Relaxed structures: Fm-3m Na2O(110) on Immm Na2PtO2(001)

2 cells of Na2O(110) on 3 of Na2PtO2(001), with [001] along [110]; the film is strained by +1.8% and −0.5% in the plane and −0.2% along its normal. The learned potential PET-MAD placed the film on the substrate, for up to three pairs of terminations. DFT then relaxed up to 6 Å on each side of the interface, with the rest of the substrate held and the rest of the film rigid, and the same atoms of each slab alone.

The interface (64 Na, 44 O and 12 Pt atoms), relaxed in r2SCAN+rVV10:
120
Lattice="3.1359 4.5388 0 -6.2719 4.5388 0 0 0 50.4" pbc="T T F"
Na -0.001 0.01 6.938
Na -3.137 4.548 6.938
Na -0.001 4.549 6.938
O -3.131 2.278 7.109
O 0.005 2.278 7.109
O -3.131 6.817 7.109
Pt -1.564 2.269 8.409
Pt -4.7 6.808 8.409
Pt -1.564 6.808 8.409
O -3.131 2.271 9.741
O 0.005 2.271 9.741
O -3.131 6.81 9.741
Na -3.139 4.54 10.126
Na -0.003 4.54 10.126
Na 3.133 4.54 10.126
Na -1.562 2.269 11.474
Na -4.698 6.808 11.474
Na -1.562 6.808 11.474
O -4.704 4.539 11.829
O -1.568 4.539 11.829
O 1.568 4.539 11.829
Pt 0 0 13.153
Pt -3.136 4.539 13.153
Pt 0 4.539 13.153
O -4.704 4.539 14.478
O -1.568 4.539 14.478
O 1.568 4.539 14.478
Na -1.568 2.269 14.799
Na 1.568 2.269 14.799
Na -1.568 6.808 14.799
Na 0 0 16.183
Na -3.136 4.539 16.183
Na 0 4.539 16.183
O -3.136 2.269 16.504
O 0 2.269 16.504
O -3.136 6.808 16.504
Pt -1.568 2.269 17.829
Pt 1.568 2.269 17.829
Pt -1.568 6.808 17.829
O -0.003 2.272 19.145
O -3.134 6.809 19.146
O 0.001 6.806 19.147
Na 0.003 0.004 19.468
Na -3.126 4.536 19.474
Na -0.003 4.54 19.482
Na 1.561 2.281 20.825
Na -1.564 2.261 20.894
Na -1.561 6.805 20.862
O -1.561 4.504 21.202
O 1.568 4.548 21.203
O -4.695 4.56 21.18
Pt 0.014 0.041 22.499
Pt -3.124 4.525 22.512
Pt -0.006 4.535 22.533
O -1.591 4.454 23.844
O -4.672 4.596 23.837
O 1.579 4.62 23.809
Na -4.376 6.889 23.924
Na -1.581 6.818 24.16
Na -2.062 2.217 24.381
Na 0.027 0.38 25.356
Na 0.641 3.896 25.897
Na -2.536 5.183 25.921
O -3.341 7.368 25.916
O -0.176 5.949 26.184
Na -1.309 7.657 26.773
Na -2.227 2.315 27.916
Na -4.02 6.854 27.934
O -0.021 2.464 28.091
O -3.29 4.569 28.096
Na -0.864 4.7 28.092
Na -5.628 4.859 28.312
Na -3.958 3.446 30.003
Na 0.739 3.544 29.984
Na -2.478 5.78 29.992
O -0.08 5.781 30.022
O -3.206 8.07 29.998
Na -0.917 1.323 30.071
Na -2.436 2.394 31.946
O -0.083 2.392 31.946
Na -5.572 4.663 31.946
O -3.219 4.661 31.946
Na -0.862 4.658 31.946
Na -3.998 6.927 31.946
Na -0.862 1.254 33.873
Na -3.998 3.523 33.873
Na 0.7 3.528 33.873
Na -2.436 5.798 33.873
O -0.083 5.796 33.873
O -3.219 8.065 33.873
Na -2.436 2.394 35.799
O -0.083 2.392 35.799
Na -5.572 4.663 35.799
O -3.219 4.661 35.799
Na -0.862 4.658 35.799
Na -3.998 6.927 35.799
Na -0.862 1.254 37.725
Na -3.998 3.523 37.725
Na 0.7 3.528 37.725
Na -2.436 5.798 37.725
O -0.083 5.796 37.725
O -3.219 8.065 37.725
Na -2.435 2.398 39.639
O -0.081 2.391 39.62
Na -5.571 4.668 39.639
O -3.217 4.66 39.62
Na -0.861 4.654 39.639
Na -3.997 6.924 39.639
Na -0.869 1.248 41.543
Na -4.005 3.518 41.543
Na 0.703 3.527 41.545
Na -2.433 5.797 41.545
O -0.083 5.795 41.63
O -3.219 8.064 41.63
O -0.083 2.388 43.355
O -3.219 4.658 43.355
Na -2.387 2.489 43.511
Na -0.911 4.557 43.511
Na -5.523 4.759 43.511
Na -4.047 6.826 43.511

The strained slab of Fm-3m Na2O(110) alone (40 Na and 20 O atoms), relaxed in r2SCAN+rVV10:
60
Lattice="3.1359 4.5388 0 -6.2719 4.5388 0 0 0 30.72" pbc="T T F"
Na -0.911 1.155 6.669
Na -4.045 3.424 6.673
Na 0.756 3.626 6.673
Na -2.382 5.896 6.669
O -0.078 5.794 6.826
O -3.213 8.063 6.826
Na -2.427 2.396 8.63
O -0.079 2.39 8.554
Na -5.563 4.668 8.628
O -3.214 4.659 8.555
Na -0.868 4.651 8.627
Na -4.002 6.92 8.629
Na -0.861 1.248 10.538
Na -3.998 3.519 10.539
Na 0.702 3.532 10.538
Na -2.433 5.801 10.538
O -0.079 5.794 10.566
O -3.215 8.064 10.566
Na -2.434 2.393 12.473
O -0.081 2.391 12.473
Na -5.571 4.662 12.473
O -3.217 4.66 12.473
Na -0.86 4.657 12.473
Na -3.996 6.926 12.473
Na -0.86 1.253 14.399
Na -3.996 3.522 14.399
Na 0.701 3.527 14.399
Na -2.435 5.797 14.399
O -0.081 5.795 14.399
O -3.217 8.064 14.399
Na -2.434 2.393 16.326
O -0.081 2.391 16.326
Na -5.571 4.662 16.326
O -3.217 4.66 16.326
Na -0.86 4.657 16.326
Na -3.996 6.926 16.326
Na -0.86 1.253 18.252
Na -3.996 3.522 18.252
Na 0.701 3.527 18.252
Na -2.435 5.797 18.252
O -0.081 5.795 18.252
O -3.217 8.064 18.252
O -0.079 2.39 20.147
O -3.215 4.659 20.147
Na -2.434 2.397 20.165
Na -5.57 4.667 20.165
Na -0.86 4.654 20.165
Na -3.996 6.923 20.165
Na -0.867 1.247 22.07
Na -4.003 3.517 22.07
Na 0.705 3.526 22.071
Na -2.431 5.796 22.071
O -0.081 5.794 22.157
O -3.217 8.063 22.157
O -0.081 2.387 23.882
O -3.217 4.657 23.882
Na -2.385 2.488 24.038
Na -0.909 4.556 24.038
Na -5.521 4.758 24.038
Na -4.046 6.825 24.038
